Relaxed surfaces of Sr4Ga2Li2MgZn3N8 (P1)

Miller indices refer to the conventional cell with roughly a = 6.1 Å, b = 7.1 Å, c = 6.1 Å, alpha = 90.0°, beta = 90.0°, gamma = 90.0°. A slab's termination, or an adsorbate's site, needn't be the most stable one. Unless it was free, the lattice is the bulk crystal's, which may come from another functional.

A (102) slab (6 Ga, 6 Li, 3 Mg, 24 N, 12 Sr and 9 Zn atoms), relaxed in r2SCAN with the first 36 atoms held:
60
Lattice="7.1452 0 0 -0.0846 13.6891 0 0 0 22.6766" pbc="T T F"
Li 5.271 4.483 6.481
Mg -0.026 11.204 6.756
Zn 3.349 11.128 6.906
Ga 1.707 4.27 6.978
Sr 1.743 1.102 7.072
Sr 5.297 1.517 7.241
N 0.045 3.354 7.218
N 3.396 3.359 7.184
Sr 7.055 8.117 7.203
Sr 3.498 8.155 7.17
N 5.24 10.34 7.155
N 1.667 10.119 7.302
N 1.703 6.115 7.498
N 5.268 6.341 7.505
N 3.524 13.058 7.573
N 6.92 13.093 7.55
Ga 5.227 12.173 8.125
Zn 3.745 5.254 8.193
Zn 6.803 5.27 8.18
Li 1.711 12.102 8.325
Li 5.276 9.842 9.181
Zn 3.355 2.93 9.265
Mg 0.086 2.986 9.329
Ga 1.667 9.78 9.34
N 5.309 2.089 9.882
N 0.028 8.807 9.93
N 3.343 8.799 9.919
N 1.738 1.89 10.04
Sr 1.705 6.624 10.021
Sr 3.552 0.016 10.098
Sr 5.261 6.985 10.09
N 5.236 11.764 10.117
Sr 7.044 13.626 10.059
N 3.608 4.846 10.236
N 6.917 4.877 10.221
N 1.681 11.578 10.253
Ga 5.262 3.891 10.8
Zn 6.865 10.749 10.822
Zn 3.595 10.754 10.823
Li 1.87 3.818 11.017
Li 5.317 1.56 11.823
Zn 3.221 8.385 11.884
Ga 1.74 1.48 12.021
Mg 0.149 8.466 12.039
N 0.032 0.605 12.567
N 3.439 0.607 12.592
N 5.309 7.585 12.62
N 1.74 7.315 12.657
N 5.306 3.552 12.836
Sr -0.005 5.46 12.949
N 6.85 10.383 12.897
Sr 1.64 12.089 12.892
N 1.735 3.346 12.978
Sr 3.545 5.567 13.04
N 3.525 10.308 12.96
Ga 5.204 9.428 13.142
Sr 5.231 12.57 13.086
Zn 3.629 2.519 13.241
Zn 6.984 2.499 13.235
Li 2.018 9.054 13.783

A (102) slab with H added as an adsorbate (6 Ga, 1 H, 6 Li, 3 Mg, 24 N, 12 Sr and 9 Zn atoms), relaxed in r2SCAN with the first 36 atoms held:
61
Lattice="7.1452 0 0 -0.0846 13.6891 0 0 0 22.6766" pbc="T T F"
Li 1.996 9.058 6.4
Zn 3.63 2.503 6.932
Zn 6.984 2.483 6.936
Ga 5.209 9.412 7.019
Sr 3.539 5.543 7.145
Sr 5.235 12.554 7.104
N 1.735 3.335 7.203
Sr -0.003 5.439 7.237
N 3.531 10.292 7.207
N 5.306 3.536 7.339
N 6.859 10.36 7.265
Sr 1.646 12.079 7.298
N 1.737 7.3 7.521
N 0.033 0.595 7.61
N 3.44 0.597 7.586
N 5.302 7.574 7.559
Mg 0.144 8.443 8.132
Ga 1.74 1.472 8.154
Zn 3.229 8.357 8.279
Li 5.318 1.547 8.35
Li 1.868 3.795 9.181
Zn 3.619 10.693 9.334
Zn 6.865 10.711 9.339
Ga 5.258 3.869 9.374
N 3.608 4.846 9.941
N 1.681 11.578 9.923
N 6.917 4.877 9.956
Sr 3.552 0.016 10.079
N 1.738 1.89 10.137
Sr 5.261 6.985 10.086
N 5.236 11.764 10.06
Sr 7.044 13.626 10.118
Sr 1.705 6.624 10.155
N 0.028 8.807 10.247
N 5.309 2.089 10.295
N 3.343 8.799 10.257
Mg 0.085 2.967 10.822
Ga 1.67 9.745 10.833
Zn 3.356 2.843 10.859
Li 5.217 9.776 11.008
Zn 3.906 5.072 11.936
Li 1.717 12.055 11.897
Zn 6.834 5.289 11.991
Ga 5.323 12.117 12.034
N 3.569 13.046 12.598
N 6.934 13.095 12.637
N 1.571 6.127 12.706
N 5.25 6.297 12.697
Sr 5.316 1.612 12.932
N 0.068 3.337 12.947
N 1.663 10.097 12.868
N 3.372 3.324 12.953
Sr 6.969 8.173 12.987
N 5.318 10.365 13.029
Sr 1.652 1.19 13.163
Ga 1.722 4.292 13.184
Sr 3.353 7.812 13.196
Zn 3.435 10.744 13.204
Mg 0.032 11.252 13.577
H 3.705 13.071 13.621
Li 5.427 4.569 13.82

A (102) slab with H added as an adsorbate (6 Ga, 1 H, 6 Li, 3 Mg, 24 N, 12 Sr and 9 Zn atoms), relaxed in r2SCAN with the first 36 atoms held:
61
Lattice="7.1452 0 0 -0.0846 13.6891 0 0 0 22.6766" pbc="T T F"
Li 5.271 4.483 6.481
Mg -0.026 11.204 6.756
Zn 3.349 11.128 6.906
Ga 1.707 4.27 6.978
Sr 1.743 1.102 7.072
Sr 5.297 1.517 7.241
N 0.045 3.354 7.218
N 3.396 3.359 7.184
Sr 7.055 8.117 7.203
Sr 3.498 8.155 7.17
N 5.24 10.34 7.155
N 1.667 10.119 7.302
N 1.703 6.115 7.498
N 5.268 6.341 7.505
N 3.524 13.058 7.573
N 6.92 13.093 7.55
Ga 5.227 12.173 8.125
Zn 3.745 5.254 8.193
Zn 6.803 5.27 8.18
Li 1.711 12.102 8.325
Li 5.276 9.842 9.181
Zn 3.355 2.93 9.265
Mg 0.086 2.986 9.329
Ga 1.667 9.78 9.34
N 5.309 2.089 9.882
N 0.028 8.807 9.93
N 3.343 8.799 9.919
N 1.738 1.89 10.04
Sr 1.705 6.624 10.021
Sr 3.552 0.016 10.098
Sr 5.261 6.985 10.09
N 5.236 11.764 10.117
Sr 7.044 13.626 10.059
N 3.608 4.846 10.236
N 6.917 4.877 10.221
N 1.681 11.578 10.253
Ga 5.263 3.914 10.797
Zn 6.845 10.72 10.797
Zn 3.605 10.769 10.786
Li 1.882 3.878 11.012
Li 5.32 1.59 11.862
Zn 3.129 8.487 11.855
Ga 1.638 1.543 11.993
Mg 0.165 8.467 12.067
N 0.011 0.604 12.585
N 3.397 0.643 12.611
N 1.774 7.338 12.691
N 5.396 7.552 12.655
N 5.312 3.573 12.841
N 6.812 10.385 12.874
Sr 1.608 11.953 12.862
N 1.684 3.317 12.978
Sr 0.045 5.455 12.991
N 3.535 10.29 12.964
Sr 5.299 12.45 13.081
Zn 3.563 2.816 13.186
Sr 3.662 5.789 13.171
Ga 5.199 9.37 13.176
Zn 6.925 2.461 13.369
H 3.205 0.521 13.616
Li 2.106 8.963 13.917

A (102) slab with H added as an adsorbate (6 Ga, 1 H, 6 Li, 3 Mg, 24 N, 12 Sr and 9 Zn atoms), relaxed in r2SCAN with the first 36 atoms held:
61
Lattice="7.1452 0 0 -0.0846 13.6891 0 0 0 22.6766" pbc="T T F"
Li 1.996 9.058 6.4
Zn 3.63 2.503 6.932
Zn 6.984 2.483 6.936
Ga 5.209 9.412 7.019
Sr 3.539 5.543 7.145
Sr 5.235 12.554 7.104
N 1.735 3.335 7.203
Sr -0.003 5.439 7.237
N 3.531 10.292 7.207
N 5.306 3.536 7.339
N 6.859 10.36 7.265
Sr 1.646 12.079 7.298
N 1.737 7.3 7.521
N 0.033 0.595 7.61
N 3.44 0.597 7.586
N 5.302 7.574 7.559
Mg 0.144 8.443 8.132
Ga 1.74 1.472 8.154
Zn 3.229 8.357 8.279
Li 5.318 1.547 8.35
Li 1.868 3.795 9.181
Zn 3.619 10.693 9.334
Zn 6.865 10.711 9.339
Ga 5.258 3.869 9.374
N 3.608 4.846 9.941
N 1.681 11.578 9.923
N 6.917 4.877 9.956
Sr 3.552 0.016 10.079
N 1.738 1.89 10.137
Sr 5.261 6.985 10.086
N 5.236 11.764 10.06
Sr 7.044 13.626 10.118
Sr 1.705 6.624 10.155
N 0.028 8.807 10.247
N 5.309 2.089 10.295
N 3.343 8.799 10.257
Mg 0.074 2.95 10.816
Ga 1.661 9.766 10.836
Zn 3.365 2.838 10.888
Li 5.246 9.819 11.013
Li 1.709 12.082 11.847
Zn 3.924 5.122 11.866
Ga 5.235 12.151 12.042
Zn 6.821 5.291 12.065
N 3.543 13.063 12.611
N 6.92 13.1 12.633
N 1.561 6.148 12.702
N 5.227 6.318 12.713
N 0.235 3.292 12.918
N 1.661 10.124 12.875
Sr 5.259 1.429 12.978
N 3.468 3.389 12.986
Sr 3.433 8.121 13.013
Sr 7.004 8.151 13.021
N 5.243 10.342 13.025
Sr 1.767 1.024 13.211
Ga 1.867 4.384 13.3
Zn 3.354 11.115 13.28
Mg -0.023 11.219 13.455
H 6.866 3.388 13.798
Li 4.768 4.81 14.004

A (102) slab with H added as an adsorbate (6 Ga, 1 H, 6 Li, 3 Mg, 24 N, 12 Sr and 9 Zn atoms), relaxed in r2SCAN with the first 36 atoms held:
61
Lattice="7.1452 0 0 -0.0846 13.6891 0 0 0 22.6766" pbc="T T F"
Li 5.271 4.483 6.481
Mg -0.026 11.204 6.756
Zn 3.349 11.128 6.906
Ga 1.707 4.27 6.978
Sr 1.743 1.102 7.072
Sr 5.297 1.517 7.241
N 0.045 3.354 7.218
N 3.396 3.359 7.184
Sr 7.055 8.117 7.203
Sr 3.498 8.155 7.17
N 5.24 10.34 7.155
N 1.667 10.119 7.302
N 1.703 6.115 7.498
N 5.268 6.341 7.505
N 3.524 13.058 7.573
N 6.92 13.093 7.55
Ga 5.227 12.173 8.125
Zn 3.745 5.254 8.193
Zn 6.803 5.27 8.18
Li 1.711 12.102 8.325
Li 5.276 9.842 9.181
Zn 3.355 2.93 9.265
Mg 0.086 2.986 9.329
Ga 1.667 9.78 9.34
N 5.309 2.089 9.882
N 0.028 8.807 9.93
N 3.343 8.799 9.919
N 1.738 1.89 10.04
Sr 1.705 6.624 10.021
Sr 3.552 0.016 10.098
Sr 5.261 6.985 10.09
N 5.236 11.764 10.117
Sr 7.044 13.626 10.059
N 3.608 4.846 10.236
N 6.917 4.877 10.221
N 1.681 11.578 10.253
Ga 5.264 3.894 10.801
Zn 3.617 10.75 10.84
Zn 6.895 10.762 10.761
Li 1.863 3.831 11.013
Li 5.316 1.566 11.818
Zn 3.151 8.435 11.854
Ga 1.73 1.501 12.01
Mg 0.09 8.444 12.056
N 0.033 0.59 12.576
N 3.419 0.591 12.599
N 5.319 7.551 12.628
N 1.727 7.334 12.683
N 5.302 3.538 12.839
N 3.487 10.288 12.949
N 6.696 10.391 12.901
Sr 1.701 12.19 12.888
N 1.729 3.334 12.978
Sr -0.003 5.449 12.993
Sr 3.554 5.57 13.041
Sr 5.205 12.602 13.149
Zn 3.622 2.516 13.251
Zn 6.975 2.484 13.254
Ga 5.072 9.291 13.404
H 0.21 10.25 13.678
Li 2.31 8.817 13.976

A (102) slab (6 Ga, 6 Li, 3 Mg, 24 N, 12 Sr and 9 Zn atoms), relaxed in r2SCAN with the first 36 atoms held:
60
Lattice="7.1452 0 0 -0.0846 13.6891 0 0 0 22.6766" pbc="T T F"
Li 1.996 9.058 6.4
Zn 3.63 2.503 6.932
Zn 6.984 2.483 6.936
Ga 5.209 9.412 7.019
Sr 3.539 5.543 7.145
Sr 5.235 12.554 7.104
N 1.735 3.335 7.203
Sr -0.003 5.439 7.237
N 3.531 10.292 7.207
N 5.306 3.536 7.339
N 6.859 10.36 7.265
Sr 1.646 12.079 7.298
N 1.737 7.3 7.521
N 0.033 0.595 7.61
N 3.44 0.597 7.586
N 5.302 7.574 7.559
Mg 0.144 8.443 8.132
Ga 1.74 1.472 8.154
Zn 3.229 8.357 8.279
Li 5.318 1.547 8.35
Li 1.868 3.795 9.181
Zn 3.619 10.693 9.334
Zn 6.865 10.711 9.339
Ga 5.258 3.869 9.374
N 3.608 4.846 9.941
N 1.681 11.578 9.923
N 6.917 4.877 9.956
Sr 3.552 0.016 10.079
N 1.738 1.89 10.137
Sr 5.261 6.985 10.086
N 5.236 11.764 10.06
Sr 7.044 13.626 10.118
Sr 1.705 6.624 10.155
N 0.028 8.807 10.247
N 5.309 2.089 10.295
N 3.343 8.799 10.257
Mg 0.076 2.952 10.834
Ga 1.667 9.765 10.834
Zn 3.374 2.877 10.888
Li 5.259 9.824 11.016
Li 1.714 12.092 11.85
Zn 3.756 5.223 11.971
Zn 6.806 5.256 11.99
Ga 5.226 12.167 12.051
N 3.524 13.05 12.604
N 6.919 13.086 12.627
N 1.693 6.102 12.677
N 5.266 6.326 12.669
Sr 5.299 1.504 12.95
N 1.667 10.107 12.874
N 0.047 3.335 12.951
N 3.397 3.339 12.978
Sr 3.489 8.129 13.014
Sr 7.052 8.103 12.977
N 5.24 10.332 13.025
Sr 1.744 1.092 13.109
Ga 1.709 4.254 13.184
Zn 3.349 11.113 13.269
Mg -0.026 11.192 13.416
Li 5.278 4.474 13.692
